Relaxed structures: P63/mmc Ti2AlN(0001) on R-3m Ca2AsI(0001)

9 cells of Ti2AlN(0001) on 4 of Ca2AsI(0001), with [1-210] along [1-210]; the film is strained by −2.0% and −2.0% in the plane and +1.3% along its normal. The learned potential PET-MAD placed the film on the substrate, for up to three pairs of terminations. DFT then relaxed up to 6 Å on each side of the interface, with the rest of the substrate held and the rest of the film rigid, and the same atoms of each slab alone.

The interface (18 Al, 12 As, 24 Ca, 12 I, 18 N and 36 Ti atoms), relaxed in r2SCAN+rVV10:
120
Lattice="-8.7439 0 0 4.372 -7.5725 0 0 0 48" pbc="T T F"
I 2.058 -6.387 6.636
I -0.128 -2.601 6.636
Ca 2.035 -3.876 8.65
Ca -0.151 -0.089 8.65
Ca 0.115 -7.511 8.841
Ca -2.071 -3.725 8.841
As -4.374 -5.052 10.069
As -6.56 -1.265 10.069
As -0.004 -5.055 10.328
As -2.19 -1.269 10.328
Ca -2.244 -6.346 11.595
Ca -4.43 -2.56 11.595
Ca 2.237 -6.284 11.677
Ca 0.051 -2.498 11.677
I -2.186 -3.786 13.886
I 2.186 -3.786 13.886
I -4.372 0 13.886
I 0 0 13.886
Ca -4.372 -5.048 16.145
Ca 0 -5.048 16.145
Ca -6.558 -1.262 16.145
Ca -2.186 -1.262 16.145
As -2.186 -6.31 17.588
As 2.186 -6.31 17.588
As -4.372 -2.524 17.588
As 0 -2.524 17.588
Ca -2.186 -3.786 19.031
Ca 2.186 -3.786 19.031
Ca -4.372 0 19.031
Ca 0 0 19.031
I -4.372 -5.048 21.29
I 0 -5.048 21.29
I -6.558 -1.262 21.29
I -2.186 -1.262 21.29
Ca -2.248 -6.342 23.435
Ca -4.447 -2.566 23.465
Ca 2.227 -6.24 23.552
Ca 0.077 -2.515 23.552
As -0.048 -7.531 24.812
As -2.173 -3.845 24.816
As -4.358 -7.559 24.952
As -6.532 -3.768 25.105
Ca -2.398 -1.38 26.102
Ca -0.097 -5.108 26.443
Ca -4.201 -4.979 26.481
Ca -6.42 -1.145 26.475
I 2.351 -6.597 27.925
I -0.174 -2.247 27.92
Ti -1.906 -1.105 30.011
Ti -1.929 -6.169 30.069
Ti -4.81 -6.135 30.114
Ti -6.273 -3.629 30.062
Ti -3.393 -3.635 30.076
Ti -7.717 -1.106 30.107
Ti -4.832 -1.128 30.076
Ti 0.966 -6.139 30.154
Ti -0.454 -3.675 30.153
N -3.377 -7.007 31.249
N -0.468 -7.016 31.247
N -1.93 -4.485 31.246
N -3.359 -1.949 31.227
N 2.461 -7.007 31.261
N -4.837 -4.469 31.256
N 1.015 -4.473 31.288
N -6.28 -1.968 31.251
N -0.455 -1.953 31.261
Ti -3.369 -5.323 32.434
Ti -4.824 -2.798 32.424
Ti -1.919 -2.794 32.431
Ti -6.285 -0.276 32.429
Ti -3.37 -0.281 32.432
Ti -0.463 -0.28 32.438
Ti -0.471 -5.329 32.451
Ti 2.462 -5.321 32.453
Ti 1.008 -2.8 32.451
Al -4.832 -6.163 34.699
Al -1.917 -6.163 34.699
Al 0.998 -6.163 34.699
Al -6.289 -3.639 34.699
Al -3.374 -3.639 34.699
Al -0.46 -3.639 34.699
Al -7.746 -1.115 34.699
Al -4.832 -1.115 34.699
Al -1.917 -1.115 34.699
Ti -3.373 -5.32 36.922
Ti -0.458 -5.32 36.922
Ti 2.457 -5.32 36.922
Ti -4.83 -2.796 36.922
Ti -1.915 -2.796 36.922
Ti 0.999 -2.796 36.922
Ti -6.287 -0.272 36.922
Ti -3.373 -0.272 36.922
Ti -0.458 -0.272 36.922
N -3.373 -7.002 38.107
N -0.459 -7.002 38.107
N 2.456 -7.002 38.107
N -4.83 -4.478 38.107
N -1.916 -4.478 38.107
N 0.999 -4.478 38.107
N -6.288 -1.954 38.107
N -3.373 -1.954 38.107
N -0.459 -1.954 38.107
Ti -4.83 -6.159 39.293
Ti -1.915 -6.159 39.293
Ti 1 -6.159 39.293
Ti -6.287 -3.635 39.293
Ti -3.372 -3.635 39.293
Ti -0.457 -3.635 39.293
Ti -7.744 -1.111 39.293
Ti -4.83 -1.111 39.293
Ti -1.915 -1.111 39.293
Al -3.373 -5.311 41.536
Al -0.458 -5.311 41.536
Al 2.457 -5.311 41.536
Al -4.83 -2.787 41.536
Al -1.915 -2.787 41.536
Al 0.999 -2.787 41.536
Al -6.287 -0.263 41.536
Al -3.373 -0.263 41.536
Al -0.458 -0.263 41.536

The strained slab of P63/mmc Ti2AlN(0001) alone (18 Al, 18 N and 36 Ti atoms), relaxed in r2SCAN+rVV10:
72
Lattice="-8.7439 0 0 4.372 -7.5725 0 0 0 25.6" pbc="T T F"
Ti -4.842 -6.158 7.084
Ti -1.928 -6.158 7.084
Ti 0.987 -6.158 7.084
Ti -6.3 -3.634 7.084
Ti -3.385 -3.634 7.084
Ti -0.47 -3.634 7.084
Ti -7.757 -1.11 7.084
Ti -4.842 -1.11 7.084
Ti -1.928 -1.11 7.084
N -3.377 -7.004 8.245
N -0.462 -7.004 8.245
N 2.453 -7.004 8.245
N -4.834 -4.48 8.245
N -1.919 -4.48 8.245
N 0.995 -4.48 8.245
N -6.291 -1.956 8.245
N -3.377 -1.956 8.245
N -0.462 -1.956 8.245
Ti -3.372 -5.324 9.425
Ti -0.458 -5.324 9.425
Ti 2.457 -5.324 9.425
Ti -4.83 -2.8 9.425
Ti -1.915 -2.8 9.425
Ti 1 -2.8 9.425
Ti -6.287 -0.276 9.425
Ti -3.372 -0.276 9.425
Ti -0.458 -0.276 9.425
Al -4.836 -6.161 11.683
Al -1.922 -6.161 11.683
Al 0.993 -6.161 11.683
Al -6.294 -3.637 11.683
Al -3.379 -3.637 11.683
Al -0.464 -3.637 11.683
Al -7.751 -1.113 11.683
Al -4.836 -1.113 11.683
Al -1.922 -1.113 11.683
Ti -3.377 -5.318 13.906
Ti -0.463 -5.318 13.906
Ti 2.452 -5.318 13.906
Ti -4.835 -2.794 13.906
Ti -1.92 -2.794 13.906
Ti 0.995 -2.794 13.906
Ti -6.292 -0.27 13.906
Ti -3.377 -0.27 13.906
Ti -0.463 -0.27 13.906
N -3.378 -7 15.09
N -0.463 -7 15.09
N 2.451 -7 15.09
N -4.835 -4.476 15.09
N -1.92 -4.476 15.09
N 0.994 -4.476 15.09
N -6.293 -1.952 15.09
N -3.378 -1.952 15.09
N -0.463 -1.952 15.09
Ti -4.834 -6.158 16.276
Ti -1.92 -6.158 16.276
Ti 0.995 -6.158 16.276
Ti -6.292 -3.633 16.276
Ti -3.377 -3.633 16.276
Ti -0.462 -3.633 16.276
Ti -7.749 -1.109 16.276
Ti -4.834 -1.109 16.276
Ti -1.92 -1.109 16.276
Al -3.377 -5.309 18.519
Al -0.463 -5.309 18.519
Al 2.452 -5.309 18.519
Al -4.835 -2.785 18.519
Al -1.92 -2.785 18.519
Al 0.995 -2.785 18.519
Al -6.292 -0.261 18.519
Al -3.377 -0.261 18.519
Al -0.463 -0.261 18.519

The interface (18 Al, 12 As, 24 Ca, 12 I, 18 N and 36 Ti atoms), relaxed in r2SCAN+rVV10:
120
Lattice="-8.7439 0 0 4.372 -7.5725 0 0 0 50.4" pbc="T T F"
I 2.058 -6.387 7.155
I -0.128 -2.601 7.155
Ca 2.035 -3.876 9.168
Ca -0.151 -0.089 9.168
Ca 0.115 -7.511 9.36
Ca -2.071 -3.725 9.36
As -4.374 -5.052 10.588
As -6.56 -1.265 10.588
As -0.004 -5.055 10.847
As -2.19 -1.269 10.847
Ca -2.244 -6.346 12.113
Ca -4.43 -2.56 12.113
Ca 2.237 -6.284 12.195
Ca 0.051 -2.498 12.195
I -2.186 -3.786 14.405
I 2.186 -3.786 14.405
I -4.372 0 14.405
I 0 0 14.405
Ca -4.372 -5.048 16.663
Ca 0 -5.048 16.663
Ca -6.558 -1.262 16.663
Ca -2.186 -1.262 16.663
As -2.186 -6.31 18.107
As 2.186 -6.31 18.107
As -4.372 -2.524 18.107
As 0 -2.524 18.107
Ca -2.186 -3.786 19.55
Ca 2.186 -3.786 19.55
Ca -4.372 0 19.55
Ca 0 0 19.55
I -4.372 -5.048 21.808
I 0 -5.048 21.808
I -6.558 -1.262 21.808
I -2.186 -1.262 21.808
Ca 2.148 -6.334 24.026
Ca -0.038 -2.548 24.027
Ca -2.131 -6.277 24.095
Ca -4.315 -2.495 24.096
As -4.357 -7.567 25.376
As -6.542 -3.782 25.376
As -2.18 -3.786 25.618
As -4.368 -0.001 25.609
Ca -4.465 -5.108 26.847
Ca -6.651 -1.322 26.834
Ca 0.141 -4.975 27.021
Ca -2.047 -1.184 27.021
I 2.315 -6.242 29.006
I 0.142 -2.446 29.036
Al -2.754 -7.43 32.639
Al 0.151 -7.446 32.632
Al 3.091 -7.445 32.647
Al -4.204 -4.914 32.639
Al -1.297 -4.926 32.632
Al 1.622 -4.908 32.65
Al -5.657 -2.398 32.637
Al -2.759 -2.393 32.627
Al 0.166 -2.391 32.632
Ti -2.743 -5.76 34.88
Ti 0.168 -5.762 34.882
Ti 3.085 -5.761 34.875
Ti -4.201 -3.236 34.879
Ti -1.289 -3.238 34.869
Ti 1.628 -3.236 34.878
Ti -5.66 -0.712 34.878
Ti -2.746 -0.713 34.878
Ti 0.171 -0.713 34.88
N -4.204 -6.603 36.08
N -1.288 -6.602 36.079
N 1.628 -6.602 36.08
N -5.661 -4.078 36.08
N -2.743 -4.077 36.079
N 0.169 -4.078 36.077
N -7.117 -1.554 36.081
N -4.202 -1.554 36.078
N -1.289 -1.555 36.078
Ti -2.748 -7.441 37.261
Ti 0.167 -7.443 37.259
Ti 3.082 -7.442 37.259
Ti -4.206 -4.918 37.262
Ti -1.291 -4.918 37.261
Ti 1.625 -4.918 37.259
Ti -5.663 -2.394 37.261
Ti -2.747 -2.396 37.258
Ti 0.166 -2.395 37.256
Al -2.745 -5.761 39.499
Al 0.17 -5.761 39.499
Al 3.084 -5.761 39.499
Al -4.202 -3.237 39.499
Al -1.287 -3.237 39.499
Al 1.627 -3.237 39.499
Al -5.659 -0.713 39.499
Al -2.745 -0.713 39.499
Al 0.17 -0.713 39.499
Ti -2.746 -7.444 41.731
Ti 0.169 -7.444 41.731
Ti 3.084 -7.444 41.731
Ti -4.203 -4.92 41.731
Ti -1.288 -4.92 41.731
Ti 1.626 -4.92 41.731
Ti -5.66 -2.396 41.731
Ti -2.746 -2.396 41.731
Ti 0.169 -2.396 41.731
N -4.204 -6.603 42.915
N -1.289 -6.603 42.915
N 1.625 -6.603 42.915
N -5.662 -4.079 42.915
N -2.747 -4.079 42.915
N 0.168 -4.079 42.915
N -7.119 -1.555 42.915
N -4.204 -1.555 42.915
N -1.29 -1.555 42.915
Ti -2.749 -5.766 44.1
Ti 0.166 -5.766 44.1
Ti 3.081 -5.766 44.1
Ti -4.206 -3.242 44.1
Ti -1.291 -3.242 44.1
Ti 1.623 -3.242 44.1
Ti -5.663 -0.718 44.1
Ti -2.748 -0.718 44.1
Ti 0.166 -0.718 44.1

The strained slab of P63/mmc Ti2AlN(0001) alone (18 Al, 18 N and 36 Ti atoms), relaxed in r2SCAN+rVV10:
72
Lattice="-8.7439 0 0 4.372 -7.5725 0 0 0 25.6" pbc="T T F"
Al -2.655 -7.407 7.057
Al 0.26 -7.407 7.057
Al 3.174 -7.407 7.057
Al -4.112 -4.883 7.057
Al -1.198 -4.883 7.057
Al 1.717 -4.883 7.057
Al -5.57 -2.358 7.057
Al -2.655 -2.358 7.057
Al 0.26 -2.358 7.057
Ti -2.65 -5.726 9.298
Ti 0.264 -5.726 9.298
Ti 3.179 -5.726 9.298
Ti -4.108 -3.202 9.298
Ti -1.193 -3.202 9.298
Ti 1.722 -3.202 9.298
Ti -5.565 -0.678 9.298
Ti -2.65 -0.678 9.298
Ti 0.264 -0.678 9.298
N -4.107 -6.568 10.499
N -1.192 -6.568 10.499
N 1.722 -6.568 10.499
N -5.564 -4.044 10.499
N -2.65 -4.044 10.499
N 0.265 -4.044 10.499
N -7.022 -1.52 10.499
N -4.107 -1.52 10.499
N -1.192 -1.52 10.499
Ti -2.651 -7.408 11.68
Ti 0.263 -7.408 11.68
Ti 3.178 -7.408 11.68
Ti -4.109 -4.884 11.68
Ti -1.194 -4.884 11.68
Ti 1.721 -4.884 11.68
Ti -5.566 -2.36 11.68
Ti -2.651 -2.36 11.68
Ti 0.263 -2.36 11.68
Al -2.65 -5.726 13.919
Al 0.265 -5.726 13.919
Al 3.18 -5.726 13.919
Al -4.107 -3.201 13.919
Al -1.192 -3.201 13.919
Al 1.722 -3.201 13.919
Al -5.564 -0.677 13.919
Al -2.65 -0.677 13.919
Al 0.265 -0.677 13.919
Ti -2.651 -7.409 16.151
Ti 0.264 -7.409 16.151
Ti 3.179 -7.409 16.151
Ti -4.108 -4.885 16.151
Ti -1.193 -4.885 16.151
Ti 1.722 -4.885 16.151
Ti -5.565 -2.361 16.151
Ti -2.651 -2.361 16.151
Ti 0.264 -2.361 16.151
N -4.109 -6.568 17.334
N -1.194 -6.568 17.334
N 1.72 -6.568 17.334
N -5.566 -4.043 17.334
N -2.652 -4.043 17.334
N 0.263 -4.043 17.334
N -7.024 -1.519 17.334
N -4.109 -1.519 17.334
N -1.194 -1.519 17.334
Ti -2.653 -5.731 18.52
Ti 0.261 -5.731 18.52
Ti 3.176 -5.731 18.52
Ti -4.111 -3.207 18.52
Ti -1.196 -3.207 18.52
Ti 1.719 -3.207 18.52
Ti -5.568 -0.682 18.52
Ti -2.653 -0.682 18.52
Ti 0.261 -0.682 18.52
